Relaxed structures from a DFT study of HNEtMe adsorbed on hydroxylated monoclinic ZrO2(-111), with 4.5 bridging OH per nm²

They can include metastable forms and reference structures, such as a clean host or a free molecule. Learned potentials proposed many of the starting structures, and made any amorphous part.

A slab (C3H21NO78Zr36), relaxed in r2SCAN+rVV10 with the first 45 atoms held:
139
Lattice="11.9703 0 0 -4.9808 11.1149 0 0 0 31" pbc="T T F"
H 0.136 2.003 5.001
H 6.455 5.707 5.001
H 0.808 9.414 5
H 7.439 2.711 5.131
H 1.79 6.416 5.131
H -3.862 10.115 5.135
O -0.314 2.757 5.399
O 6.005 6.461 5.4
O 0.357 10.167 5.4
O 7.946 3.331 5.665
O 2.297 7.037 5.664
O -3.355 10.739 5.665
O 10.665 0.424 6.316
O 5.014 4.129 6.315
O -0.636 7.834 6.316
O 4.149 0.677 6.63
O 8.146 0.699 6.563
Zr 9.684 2.355 6.648
O -1.501 4.382 6.631
O 2.496 4.404 6.561
Zr 4.033 6.059 6.648
O -3.155 8.109 6.562
O 4.819 8.087 6.63
Zr -1.617 9.764 6.647
Zr 3.741 2.632 7.046
Zr -1.91 6.337 7.046
Zr 4.411 10.042 7.046
Zr 6.226 0.108 7.101
Zr 0.575 3.813 7.1
Zr 6.894 7.518 7.101
O 1.75 2.014 7.175
O 8.07 5.719 7.178
O 2.42 9.424 7.178
Zr 0.501 0.4 7.405
Zr 6.821 4.106 7.405
Zr 1.17 7.811 7.405
O 5.89 2.14 7.743
O 0.24 5.845 7.743
O 6.559 9.55 7.743
O -0.659 2.231 8.026
O 5.661 5.936 8.027
O 0.011 9.641 8.027
O 8.57 3.07 8.241
O 2.919 6.775 8.241
O -2.731 10.48 8.24
O 3.798 3.008 8.99
O -1.851 6.721 8.985
O 4.464 10.426 8.993
O 6.694 0.197 9.329
O 1.038 3.899 9.314
O 7.35 7.612 9.321
O 0.243 0.318 9.545
O 6.561 4.015 9.546
O 0.913 7.726 9.547
Zr 5.568 2.026 9.845
Zr -0.087 5.735 9.843
Zr 6.215 9.452 9.866
O 4.249 0.464 10.01
O -1.405 4.171 10.003
O 4.91 7.871 10.013
Zr -0.282 2.34 10.165
Zr 6.036 6.047 10.162
Zr 0.393 9.753 10.17
Zr 8.621 3.561 10.255
Zr 2.967 7.257 10.262
Zr -2.679 10.967 10.256
O 9.744 1.733 10.421
O 4.09 5.426 10.416
O -1.557 9.137 10.419
Zr 8.451 0.148 10.615
Zr 2.775 3.861 10.585
Zr -2.878 7.572 10.575
O 1.778 1.873 10.884
O 8.091 5.588 10.87
O 2.447 9.281 10.894
O 7.31 1.993 11.124
O 1.648 5.693 11.112
O -3.994 9.412 11.112
O 4.543 2.877 11.444
O -1.112 6.582 11.439
O 5.21 10.288 11.467
O -0.205 2.858 12.185
O 6.089 6.53 12.19
O 0.438 10.241 12.197
O 8.984 3.699 12.384
O 3.333 7.347 12.395
O -2.308 11.078 12.394
O 8.085 0.038 12.732
O 2.446 3.75 12.694
O -3.208 7.459 12.677
Zr 1.52 1.777 13.016
Zr 7.839 5.496 13.013
Zr 2.194 9.181 13.025
O 0.267 0.181 13.279
Zr 7.762 2.098 13.304
O 6.587 3.887 13.269
Zr 2.113 5.782 13.33
O 0.933 7.583 13.272
Zr -3.543 9.496 13.306
Zr 4.598 3.255 13.382
Zr -1.055 6.97 13.375
Zr 5.26 10.677 13.482
O 9.834 1.572 13.695
Zr -1.357 3.568 13.754
O 4.189 5.213 13.802
Zr 4.967 7.235 13.777
O -1.473 8.924 13.794
O 6.523 8.874 13.838
Zr -0.684 10.948 13.786
O 5.84 1.493 13.877
O 0.188 5.189 13.869
O 3.312 1.762 14.124
O -2.335 5.483 14.12
O 3.983 9.128 14.117
O 0.344 2.541 14.793
O 6.712 6.273 14.77
O 1.056 9.973 14.773
O 8.671 3.137 15.035
O 2.983 6.819 15.044
O -2.636 10.556 15.036
H 7.229 6.94 15.236
H 1.567 10.645 15.237
H 0.855 3.194 15.284
H 1.934 0.237 15.393
H 8.219 3.892 15.43
H 2.518 7.576 15.42
H 8.535 0.656 15.738
H 10.977 0.832 15.837
N 5.509 11.051 15.893
H 7.303 10.022 16.273
C 9.158 0.166 16.492
H 5.825 9.133 16.66
C 6.304 10.113 16.695
H 3.746 10.297 16.693
H 9.57 2.029 17.486
C 9.17 1.044 17.733
H 6.39 10.424 17.741
H 8.153 1.184 18.104
H 9.762 0.61 18.54

A slab (C3H21NO78Zr36), relaxed in r2SCAN+rVV10 with the first 45 atoms held:
139
Lattice="11.9703 0 0 -4.9808 11.1149 0 0 0 31" pbc="T T F"
H 0.136 2.003 5.001
H 6.455 5.707 5.001
H 0.808 9.414 5
H 7.439 2.711 5.131
H 1.79 6.416 5.131
H -3.862 10.115 5.135
O -0.314 2.757 5.399
O 6.005 6.461 5.4
O 0.357 10.167 5.4
O 7.946 3.331 5.665
O 2.297 7.037 5.664
O -3.355 10.739 5.665
O 10.665 0.424 6.316
O 5.014 4.129 6.315
O -0.636 7.834 6.316
O 4.149 0.677 6.63
O 8.146 0.699 6.563
Zr 9.684 2.355 6.648
O -1.501 4.382 6.631
O 2.496 4.404 6.561
Zr 4.033 6.059 6.648
O -3.155 8.109 6.562
O 4.819 8.087 6.63
Zr -1.617 9.764 6.647
Zr 3.741 2.632 7.046
Zr -1.91 6.337 7.046
Zr 4.411 10.042 7.046
Zr 6.226 0.108 7.101
Zr 0.575 3.813 7.1
Zr 6.894 7.518 7.101
O 1.75 2.014 7.175
O 8.07 5.719 7.178
O 2.42 9.424 7.178
Zr 0.501 0.4 7.405
Zr 6.821 4.106 7.405
Zr 1.17 7.811 7.405
O 5.89 2.14 7.743
O 0.24 5.845 7.743
O 6.559 9.55 7.743
O -0.659 2.231 8.026
O 5.661 5.936 8.027
O 0.011 9.641 8.027
O 8.57 3.07 8.241
O 2.919 6.775 8.241
O -2.731 10.48 8.24
O 3.798 3.008 8.989
O -1.85 6.721 8.985
O 4.464 10.426 8.994
O 6.694 0.197 9.328
O 1.038 3.899 9.315
O 7.35 7.612 9.321
O 0.243 0.318 9.545
O 6.56 4.015 9.546
O 0.913 7.726 9.547
Zr 5.568 2.026 9.844
Zr -0.086 5.735 9.843
Zr 6.214 9.453 9.867
O 4.249 0.464 10.009
O -1.404 4.171 10.003
O 4.91 7.872 10.014
Zr -0.283 2.341 10.166
Zr 6.037 6.047 10.163
Zr 0.392 9.754 10.17
Zr 8.621 3.56 10.254
Zr 2.967 7.258 10.263
Zr -2.679 10.968 10.255
O 9.744 1.733 10.421
O 4.09 5.426 10.416
O -1.557 9.138 10.418
Zr 8.451 0.148 10.616
Zr 2.775 3.861 10.585
Zr -2.878 7.572 10.574
O 1.776 1.873 10.885
O 8.092 5.587 10.868
O 2.447 9.282 10.895
O 7.31 1.992 11.123
O 1.648 5.694 11.112
O -3.994 9.413 11.111
O 4.539 2.874 11.443
O -1.111 6.583 11.438
O 5.211 10.291 11.47
O -0.21 2.855 12.188
O 6.089 6.53 12.189
O 0.437 10.242 12.197
O 8.985 3.697 12.383
O 3.335 7.35 12.396
O -2.309 11.079 12.393
O 8.085 0.04 12.731
O 2.445 3.75 12.694
O -3.208 7.458 12.674
Zr 1.519 1.777 13.017
Zr 7.839 5.495 13.011
Zr 2.194 9.184 13.026
O 0.268 0.181 13.285
Zr 7.758 2.098 13.302
O 6.582 3.887 13.256
Zr 2.114 5.784 13.33
O 0.934 7.584 13.275
Zr -3.541 9.495 13.3
Zr 4.595 3.256 13.381
Zr -1.054 6.969 13.373
Zr 5.259 10.679 13.488
O 9.826 1.572 13.709
Zr -1.36 3.568 13.756
O 4.188 5.214 13.798
Zr 4.968 7.238 13.777
O -1.472 8.924 13.789
O 6.52 8.87 13.826
Zr -0.685 10.949 13.786
O 5.837 1.495 13.879
O 0.188 5.189 13.867
O 3.31 1.762 14.125
O -2.335 5.484 14.118
O 3.982 9.133 14.121
O 0.344 2.54 14.794
O 6.71 6.265 14.768
O 1.058 9.981 14.772
O 8.654 3.147 15.03
O 2.986 6.819 15.043
O -2.632 10.549 15.034
H 1.564 10.663 15.229
H 0.852 3.191 15.292
H 7.226 6.917 15.254
H 1.929 0.221 15.4
H 8.199 3.9 15.426
H 2.522 7.575 15.422
H 11.062 0.83 15.813
N 5.576 11.06 15.898
H 8.775 1.045 16.035
H 7.224 9.792 16.065
C 9.259 0.208 16.54
H 3.665 10.422 16.461
C 6.399 10.127 16.692
H 5.779 9.249 16.902
H 9.358 0.476 17.596
H 0.572 0.495 17.742
C 6.958 10.728 17.972
H -4.364 10.007 18.472
H 6.18 11.021 18.677

A slab (C3H21NO78Zr36), relaxed in r2SCAN+rVV10 with the first 45 atoms held:
139
Lattice="11.9703 0 0 -4.9808 11.1149 0 0 0 31" pbc="T T F"
H 0.136 2.003 5.001
H 6.455 5.707 5.001
H 0.808 9.414 5
H 7.439 2.711 5.131
H 1.79 6.416 5.131
H -3.862 10.115 5.135
O -0.314 2.757 5.399
O 6.005 6.461 5.4
O 0.357 10.167 5.4
O 7.946 3.331 5.665
O 2.297 7.037 5.664
O -3.355 10.739 5.665
O 10.665 0.424 6.316
O 5.014 4.129 6.315
O -0.636 7.834 6.316
O 4.149 0.677 6.63
O 8.146 0.699 6.563
Zr 9.684 2.355 6.648
O -1.501 4.382 6.631
O 2.496 4.404 6.561
Zr 4.033 6.059 6.648
O -3.155 8.109 6.562
O 4.819 8.087 6.63
Zr -1.617 9.764 6.647
Zr 3.741 2.632 7.046
Zr -1.91 6.337 7.046
Zr 4.411 10.042 7.046
Zr 6.226 0.108 7.101
Zr 0.575 3.813 7.1
Zr 6.894 7.518 7.101
O 1.75 2.014 7.175
O 8.07 5.719 7.178
O 2.42 9.424 7.178
Zr 0.501 0.4 7.405
Zr 6.821 4.106 7.405
Zr 1.17 7.811 7.405
O 5.89 2.14 7.743
O 0.24 5.845 7.743
O 6.559 9.55 7.743
O -0.659 2.231 8.026
O 5.661 5.936 8.027
O 0.011 9.641 8.027
O 8.57 3.07 8.241
O 2.919 6.775 8.241
O -2.731 10.48 8.24
O 3.799 3.01 8.988
O -1.85 6.722 8.984
O 4.463 10.426 8.996
O 6.694 0.196 9.328
O 1.037 3.899 9.313
O 7.349 7.612 9.321
O 0.242 0.319 9.544
O 6.56 4.014 9.546
O 0.913 7.727 9.547
Zr 5.569 2.026 9.845
Zr -0.086 5.734 9.842
Zr 6.212 9.455 9.869
O 4.25 0.464 10.007
O -1.405 4.171 10.001
O 4.91 7.873 10.015
Zr -0.283 2.34 10.164
Zr 6.037 6.046 10.162
Zr 0.393 9.754 10.171
Zr 8.62 3.558 10.256
Zr 2.967 7.259 10.263
Zr -2.678 10.969 10.253
O 9.744 1.732 10.422
O 4.09 5.428 10.417
O -1.555 9.138 10.419
Zr 8.45 0.149 10.62
Zr 2.776 3.862 10.581
Zr -2.878 7.572 10.571
O 1.776 1.875 10.88
O 8.093 5.584 10.867
O 2.447 9.283 10.898
O 7.309 1.99 11.126
O 1.649 5.694 11.11
O -3.992 9.414 11.107
O 4.536 2.872 11.441
O -1.114 6.579 11.435
O 5.211 10.294 11.477
O -0.211 2.86 12.186
O 6.09 6.529 12.188
O 0.442 10.247 12.198
O 8.988 3.691 12.384
O 3.339 7.354 12.396
O -2.306 11.081 12.389
O 8.089 0.042 12.737
O 2.446 3.751 12.691
O -3.211 7.457 12.67
Zr 1.523 1.779 13.011
Zr 7.841 5.492 13.009
Zr 2.195 9.184 13.03
O 6.579 3.887 13.245
O 0.267 0.185 13.26
Zr 7.752 2.099 13.316
Zr 2.113 5.784 13.328
O 0.933 7.58 13.25
Zr -3.545 9.496 13.291
Zr 4.592 3.257 13.378
Zr -1.054 6.973 13.368
Zr 5.259 10.686 13.496
O 9.827 1.573 13.741
Zr -1.355 3.569 13.752
O 4.187 5.216 13.801
Zr 4.97 7.239 13.773
O -1.481 8.925 13.78
O 6.519 8.872 13.813
Zr -0.686 10.949 13.782
O 5.831 1.495 13.874
O 0.19 5.19 13.87
O 3.308 1.762 14.126
O -2.33 5.486 14.112
O 3.984 9.138 14.13
O 0.358 2.539 14.786
O 6.712 6.263 14.766
O 1.02 9.938 14.767
O 8.629 3.172 15.024
O 2.977 6.824 15.041
O -2.65 10.546 15.033
H 0.871 3.19 15.278
H 7.233 6.906 15.258
H 1.519 10.533 15.335
H 1.94 0.232 15.401
H 8.171 3.928 15.41
H 2.513 7.578 15.421
H 8.089 0.285 15.633
H 11.62 0.478 15.75
N 5.816 11.016 15.925
H 7.079 9.361 16.202
H 9.889 1.744 16.29
C 8.446 0.232 16.666
C 9.87 0.743 16.712
H 5.399 9.099 16.686
C 6.218 9.821 16.68
H 3.375 10.312 17.001
H 7.798 0.86 17.277
H 6.475 10.07 17.716
H 10.218 0.796 17.753

A slab (C3H21NO78Zr36), relaxed in r2SCAN+rVV10 with the first 45 atoms held:
139
Lattice="11.9703 0 0 -4.9808 11.1149 0 0 0 31" pbc="T T F"
H 0.136 2.003 5.001
H 6.455 5.707 5.001
H 0.808 9.414 5
H 7.439 2.711 5.131
H 1.79 6.416 5.131
H -3.862 10.115 5.135
O -0.314 2.757 5.399
O 6.005 6.461 5.4
O 0.357 10.167 5.4
O 7.946 3.331 5.665
O 2.297 7.037 5.664
O -3.355 10.739 5.665
O 10.665 0.424 6.316
O 5.014 4.129 6.315
O -0.636 7.834 6.316
O 4.149 0.677 6.63
O 8.146 0.699 6.563
Zr 9.684 2.355 6.648
O -1.501 4.382 6.631
O 2.496 4.404 6.561
Zr 4.033 6.059 6.648
O -3.155 8.109 6.562
O 4.819 8.087 6.63
Zr -1.617 9.764 6.647
Zr 3.741 2.632 7.046
Zr -1.91 6.337 7.046
Zr 4.411 10.042 7.046
Zr 6.226 0.108 7.101
Zr 0.575 3.813 7.1
Zr 6.894 7.518 7.101
O 1.75 2.014 7.175
O 8.07 5.719 7.178
O 2.42 9.424 7.178
Zr 0.501 0.4 7.405
Zr 6.821 4.106 7.405
Zr 1.17 7.811 7.405
O 5.89 2.14 7.743
O 0.24 5.845 7.743
O 6.559 9.55 7.743
O -0.659 2.231 8.026
O 5.661 5.936 8.027
O 0.011 9.641 8.027
O 8.57 3.07 8.241
O 2.919 6.775 8.241
O -2.731 10.48 8.24
O 3.794 3.015 8.996
O -1.852 6.714 8.988
O 4.47 10.426 8.985
O 6.68 0.202 9.322
O 1.044 3.9 9.327
O 7.356 7.604 9.314
O 0.244 0.316 9.546
O 6.562 4.023 9.545
O 0.909 7.72 9.546
Zr -0.081 5.73 9.844
Zr 6.233 9.439 9.842
Zr 5.543 2.045 9.87
O 4.241 0.462 10.015
O -1.401 4.169 10.006
O 4.915 7.876 10.004
Zr -0.277 2.344 10.169
Zr 6.036 6.045 10.166
Zr 0.387 9.751 10.162
Zr 8.622 3.558 10.254
Zr 2.97 7.263 10.255
Zr -2.683 10.963 10.262
O 9.744 1.728 10.417
O 4.094 5.437 10.422
O -1.56 9.132 10.416
Zr 8.423 0.162 10.573
Zr 2.802 3.853 10.62
Zr -2.875 7.567 10.582
O 1.779 1.872 10.895
O 8.095 5.58 10.882
O 2.443 9.289 10.868
O 7.308 2.003 11.111
O 1.659 5.695 11.123
O -4.002 9.399 11.11
O -1.115 6.576 11.44
O 5.208 10.287 11.437
O 4.544 2.885 11.479
O -0.23 2.833 12.194
O 6.106 6.559 12.19
O 0.44 10.236 12.187
O 8.993 3.671 12.389
O 3.338 7.395 12.384
O -2.315 11.055 12.395
O 8.091 0.046 12.672
O 2.436 3.746 12.735
O -3.206 7.456 12.691
Zr 1.523 1.774 13.024
Zr 7.841 5.483 13.013
Zr 2.191 9.196 13.01
O 0.928 7.593 13.239
O 0.264 0.173 13.267
Zr 7.758 2.085 13.295
O 6.589 3.887 13.276
Zr 2.102 5.802 13.309
Zr -3.537 9.489 13.33
Zr -1.058 6.963 13.377
Zr 5.265 10.675 13.371
Zr 4.591 3.27 13.502
O 4.173 5.274 13.742
O 5.853 1.46 13.826
O 9.825 1.514 13.781
Zr -1.356 3.541 13.782
Zr 4.961 7.271 13.758
O -1.462 8.92 13.797
Zr -0.68 10.942 13.773
O 0.183 5.202 13.876
O 6.508 8.893 13.868
O 3.314 1.722 14.118
O -2.341 5.469 14.124
O 3.988 9.188 14.115
O 0.373 2.561 14.766
O 6.671 6.24 14.792
O 1.061 9.966 14.766
O 8.676 3.145 15.029
O 2.975 6.873 15.023
O -2.667 10.524 15.043
H 0.87 3.21 15.275
H 7.182 6.885 15.295
H 1.578 10.617 15.253
H 1.849 0.161 15.429
H 8.275 3.941 15.397
H 2.516 7.624 15.416
H 5.752 4.393 15.739
N 5.086 3.64 15.926
H 6.723 2.344 16.211
H 2.623 2.665 16.234
H 3.594 5.074 16.162
H 5.156 1.681 16.694
C 5.772 2.581 16.681
C 4.005 4.247 16.739
C 2.922 3.248 17.107
H 2.051 3.775 17.503
H 5.958 2.89 17.717
H 4.438 4.673 17.655
H 3.249 2.541 17.871

A slab (C3H21NO78Zr36), relaxed in r2SCAN+rVV10 with the first 45 atoms held:
139
Lattice="11.9703 0 0 -4.9808 11.1149 0 0 0 31" pbc="T T F"
H 0.136 2.003 5.001
H 6.455 5.707 5.001
H 0.808 9.414 5
H 7.439 2.711 5.131
H 1.79 6.416 5.131
H -3.862 10.115 5.135
O -0.314 2.757 5.399
O 6.005 6.461 5.4
O 0.357 10.167 5.4
O 7.946 3.331 5.665
O 2.297 7.037 5.664
O -3.355 10.739 5.665
O 10.665 0.424 6.316
O 5.014 4.129 6.315
O -0.636 7.834 6.316
O 4.149 0.677 6.63
O 8.146 0.699 6.563
Zr 9.684 2.355 6.648
O -1.501 4.382 6.631
O 2.496 4.404 6.561
Zr 4.033 6.059 6.648
O -3.155 8.109 6.562
O 4.819 8.087 6.63
Zr -1.617 9.764 6.647
Zr 3.741 2.632 7.046
Zr -1.91 6.337 7.046
Zr 4.411 10.042 7.046
Zr 6.226 0.108 7.101
Zr 0.575 3.813 7.1
Zr 6.894 7.518 7.101
O 1.75 2.014 7.175
O 8.07 5.719 7.178
O 2.42 9.424 7.178
Zr 0.501 0.4 7.405
Zr 6.821 4.106 7.405
Zr 1.17 7.811 7.405
O 5.89 2.14 7.743
O 0.24 5.845 7.743
O 6.559 9.55 7.743
O -0.659 2.231 8.026
O 5.661 5.936 8.027
O 0.011 9.641 8.027
O 8.57 3.07 8.241
O 2.919 6.775 8.241
O -2.731 10.48 8.24
O 3.795 3.013 8.986
O -1.855 6.716 8.989
O 4.468 10.422 8.988
O 6.686 0.196 9.317
O 1.032 3.899 9.316
O 7.356 7.605 9.32
O 0.243 0.315 9.545
O 6.562 4.02 9.546
O 0.91 7.724 9.546
Zr 5.562 2.03 9.844
Zr -0.091 5.735 9.844
Zr 6.232 9.441 9.845
O 4.247 0.465 10.013
O -1.405 4.168 10.019
O 4.916 7.875 10.014
Zr -0.283 2.339 10.17
Zr 6.035 6.045 10.168
Zr 0.388 9.749 10.168
Zr 8.618 3.553 10.265
Zr 2.967 7.263 10.264
Zr -2.681 10.967 10.264
O 9.742 1.725 10.42
O 4.09 5.432 10.416
O -1.56 9.135 10.417
Zr 8.424 0.158 10.586
Zr 2.772 3.867 10.582
Zr -2.876 7.571 10.588
O 1.776 1.876 10.887
O 8.097 5.576 10.889
O 2.447 9.286 10.884
O 7.301 1.995 11.115
O 1.648 5.698 11.111
O -3.998 9.406 11.114
O 4.539 2.896 11.43
O -1.11 6.589 11.441
O 5.216 10.296 11.441
O -0.228 2.832 12.2
O 6.093 6.537 12.196
O 0.437 10.232 12.189
O 8.986 3.648 12.408
O 3.339 7.354 12.393
O -2.302 11.073 12.399
O 8.103 0.051 12.685
O 2.445 3.754 12.688
O -3.205 7.461 12.693
Zr 1.532 1.778 13.027
Zr 7.844 5.484 13.024
Zr 2.187 9.196 13.031
O 0.271 0.181 13.265
Zr 7.76 2.072 13.34
O 6.591 3.884 13.291
Zr 2.117 5.791 13.329
O 0.938 7.586 13.271
Zr -3.527 9.499 13.333
Zr 4.595 3.261 13.369
Zr -1.05 6.965 13.38
Zr 5.271 10.669 13.38
O 5.817 1.495 13.784
O 9.835 1.516 13.824
Zr -1.344 3.54 13.784
O 4.186 5.223 13.804
Zr 4.967 7.242 13.783
O -1.455 8.922 13.805
Zr -0.66 10.95 13.79
O 0.192 5.193 13.869
O 6.521 8.908 13.879
O 3.323 1.77 14.129
O -2.327 5.465 14.114
O 4.003 9.159 14.09
O 1.109 10.037 14.746
O 0.393 2.563 14.772
O 6.717 6.278 14.769
O 2.996 6.849 15.038
O -2.639 10.552 15.037
O 8.653 3.163 15.068
H 1.687 10.693 15.207
H 0.906 3.203 15.278
H 7.223 6.94 15.252
H 1.893 0.196 15.428
H 8.215 3.951 15.411
H 2.533 7.603 15.42
H 9.773 0.102 16.118
H 8.075 1.594 16.214
H 5.122 1.429 16.259
N 7.767 0.635 16.389
H 3.752 9.901 16.698
C 3.958 10.969 16.779
H 6.076 2.665 17.071
C 5.66 1.659 17.178
C 6.757 0.649 17.454
H 1.353 10.756 17.535
H 9.263 0.075 17.806
H 4.944 1.678 18
H 7.228 0.872 18.424
